Relaxed structures: P-3m1 HfSe2(0001) on C2/c Bi2Ti4O11(201)

5 cells of HfSe2(0001) on 1 of Bi2Ti4O11(201), with [11-20] along [010]; the film is strained by +4.4% and +1.2% in the plane and −1.8% along its normal. The learned potential PET-MAD placed the film on the substrate, for up to three pairs of terminations. DFT then relaxed up to 6 Å on each side of the interface, with the rest of the substrate held and the rest of the film rigid, and the same atoms of each slab alone.

The interface (12 Bi, 20 Hf, 66 O, 40 Se and 24 Ti atoms), relaxed in r2SCAN+rVV10:
162
Lattice="3.8013 0 0 -1.9007 16.9789 0 0 0 56" pbc="T T F"
O 1.039 8.762 6.918
O 0.832 5.458 7.261
O 2.95 2.731 7.478
Bi 2.428 6.795 7.706
O 0.972 0.592 7.811
O 0.972 15.92 8.009
Ti 2.848 1.046 8.079
O -0.942 13.766 8.149
Ti 0.95 9.566 8.411
O 0.964 11.685 8.358
Ti -0.928 15.61 8.393
O -0.938 10.029 8.564
Bi 0.633 3.938 8.686
Ti -0.927 11.996 8.66
O 1.065 7.737 9.204
O 2.796 5.229 9.376
O 2.863 1.435 9.824
O -0.937 15.756 10.167
O -0.925 12.198 10.514
O 0.937 9.732 10.728
Ti 1.031 7.785 11.106
O 2.89 7.485 11.205
Bi 1.087 13.607 11.225
O 0.971 5.797 11.333
Ti 2.863 5.486 11.533
Ti 2.851 1.787 11.61
O 2.93 3.57 11.566
O 0.957 1.392 11.838
Ti -0.908 16.428 11.948
Bi -0.566 10.486 12.033
O 0.963 16.628 11.992
O -0.998 14.463 12.37
O 0.98 11.989 12.579
O 0.948 8.345 12.954
O 2.854 5.595 13.366
O 2.821 1.951 13.74
O -0.902 16.456 13.949
Bi 0.695 3.305 14.285
O 0.937 14.225 14.365
Ti -0.98 14.517 14.383
O -0.958 12.525 14.521
Ti 0.951 8.494 14.76
O 0.862 10.343 14.763
Ti 0.951 12.193 14.767
O 2.843 8.162 15.005
Ti 2.821 6.17 15.143
Bi 2.595 0.403 15.242
O 0.937 6.462 15.161
O 2.899 4.231 15.578
O 0.921 1.757 15.786
O -0.948 15.092 16.161
O 0.948 12.342 16.573
O 0.98 8.698 16.947
O 2.803 6.224 17.156
Bi -0.695 10.052 17.492
O 0.963 3.993 17.572
Ti 2.881 4.285 17.59
O 2.859 2.293 17.728
O 1.038 0.112 17.97
Ti 0.95 1.961 17.974
Ti -0.951 15.241 17.967
O 0.958 14.909 18.213
Bi 1.206 7.149 18.449
Ti 0.98 12.917 18.35
O -0.937 13.209 18.368
O 0.902 10.978 18.785
O -0.921 8.504 18.994
O 2.848 4.86 19.368
O 0.953 2.11 19.78
O -0.98 15.445 20.154
O 0.951 12.996 20.356
Bi 0.591 16.896 20.654
O -0.978 10.814 20.751
Ti 0.905 11.006 20.797
O 0.929 9.078 20.932
O 2.754 6.901 21.134
Ti 2.836 5.014 21.193
Ti -0.969 8.709 21.185
O 0.925 4.653 21.402
Bi -1.075 13.802 21.503
Ti 0.891 2.68 21.603
O 2.829 2.977 21.585
O 0.984 0.693 21.986
O 0.924 15.216 22.133
O 0.928 11.65 22.581
O -0.971 9.024 22.96
O 2.832 5.342 23.257
O 0.92 2.614 23.539
Bi 1.122 6.607 23.91
Ti 0.93 15.387 23.994
O 2.851 0.421 24.14
Ti 0.954 0.83 24.13
O -0.959 15.749 24.054
Ti 0.926 11.765 24.372
O 0.944 13.66 24.449
O -0.976 11.472 24.694
Ti -0.965 9.355 24.787
Bi 2.908 3.759 24.854
O 0.922 9.802 24.928
O 2.742 7.591 25.149
O 0.973 4.96 25.204
O 0.953 1.376 25.898
Se -0.95 15.633 27.147
Se 0.947 12.587 27.567
Se 2.856 3.226 27.717
Se -0.955 9.487 27.783
Hf 0.954 1.29 27.86
Se 0.946 6.268 27.989
Hf 0.95 14.967 28.861
Hf -0.953 11.716 29.258
Hf 0.946 8.405 29.391
Se 2.854 0.498 29.641
Hf 2.849 5.188 29.66
Se -0.951 14.082 30.53
Se 0.947 10.738 30.823
Se 0.948 4.003 30.912
Se 2.847 7.497 30.999
Se 2.847 2.874 33.909
Se 0.947 6.27 33.909
Se -0.954 9.666 33.909
Se 0.947 13.062 33.909
Se -0.954 16.457 33.909
Hf 0.948 1.734 35.416
Hf 2.849 5.13 35.416
Hf 0.948 8.525 35.416
Hf -0.953 11.921 35.416
Hf 0.948 15.317 35.416
Se 2.848 0.589 36.921
Se 0.947 3.985 36.921
Se 2.848 7.38 36.921
Se 0.947 10.776 36.921
Se -0.953 14.172 36.921
Se 2.847 2.874 39.985
Se 0.947 6.27 39.985
Se -0.954 9.666 39.985
Se 0.947 13.062 39.985
Se -0.954 16.457 39.985
Hf 0.948 1.734 41.493
Hf 2.849 5.13 41.493
Hf 0.948 8.525 41.493
Hf -0.953 11.921 41.493
Hf 0.948 15.317 41.493
Se 2.848 0.589 42.998
Se 0.947 3.985 42.998
Se 2.848 7.38 42.998
Se 0.947 10.776 42.998
Se -0.953 14.172 42.998
Se 2.837 2.839 46.095
Se 0.937 6.235 46.095
Se -0.964 9.63 46.095
Se 0.937 13.026 46.095
Se -0.964 16.422 46.095
Hf 0.936 1.689 47.599
Hf 2.837 5.085 47.599
Hf 0.936 8.481 47.599
Hf -0.965 11.877 47.599
Hf 0.936 15.272 47.599
Se 2.84 0.545 49.102
Se 0.939 3.941 49.102
Se 2.84 7.337 49.102
Se 0.939 10.732 49.102
Se -0.961 14.128 49.102

The strained slab of P-3m1 HfSe2(0001) alone (20 Hf and 40 Se atoms), relaxed in r2SCAN+rVV10:
60
Lattice="3.8013 0 0 -1.9007 16.9789 0 0 0 34.56" pbc="T T F"
Se 2.837 2.866 6.616
Se 0.937 6.262 6.615
Se -0.964 9.659 6.613
Se 0.937 13.055 6.612
Se -0.964 16.45 6.613
Hf 0.936 1.722 8.128
Hf 2.838 5.118 8.128
Hf 0.937 8.515 8.125
Hf -0.964 11.911 8.124
Hf 0.937 15.306 8.125
Se 2.837 0.581 9.64
Se 0.937 3.977 9.64
Se 2.838 7.374 9.638
Se 0.937 10.771 9.637
Se -0.964 14.166 9.638
Se 2.84 2.828 12.74
Se 0.939 6.223 12.74
Se -0.961 9.619 12.74
Se 0.939 13.015 12.74
Se -0.961 16.411 12.74
Hf 0.941 1.687 14.247
Hf 2.841 5.083 14.247
Hf 0.941 8.479 14.247
Hf -0.96 11.875 14.247
Hf 0.941 15.27 14.247
Se 2.841 0.542 15.752
Se 0.94 3.938 15.752
Se 2.841 7.334 15.752
Se 0.94 10.729 15.752
Se -0.961 14.125 15.752
Se 2.84 2.828 18.816
Se 0.939 6.223 18.816
Se -0.961 9.619 18.816
Se 0.939 13.015 18.816
Se -0.961 16.411 18.816
Hf 0.941 1.687 20.324
Hf 2.841 5.083 20.324
Hf 0.941 8.479 20.324
Hf -0.96 11.875 20.324
Hf 0.941 15.27 20.324
Se 2.841 0.542 21.829
Se 0.94 3.938 21.829
Se 2.841 7.334 21.829
Se 0.94 10.729 21.829
Se -0.961 14.125 21.829
Se 2.83 2.792 24.926
Se 0.929 6.188 24.926
Se -0.971 9.584 24.926
Se 0.929 12.98 24.926
Se -0.971 16.375 24.926
Hf 0.929 1.643 26.43
Hf 2.829 5.038 26.43
Hf 0.929 8.434 26.43
Hf -0.972 11.83 26.43
Hf 0.929 15.226 26.43
Se 2.833 0.498 27.933
Se 0.932 3.894 27.933
Se 2.833 7.29 27.933
Se 0.932 10.686 27.933
Se -0.969 14.082 27.933
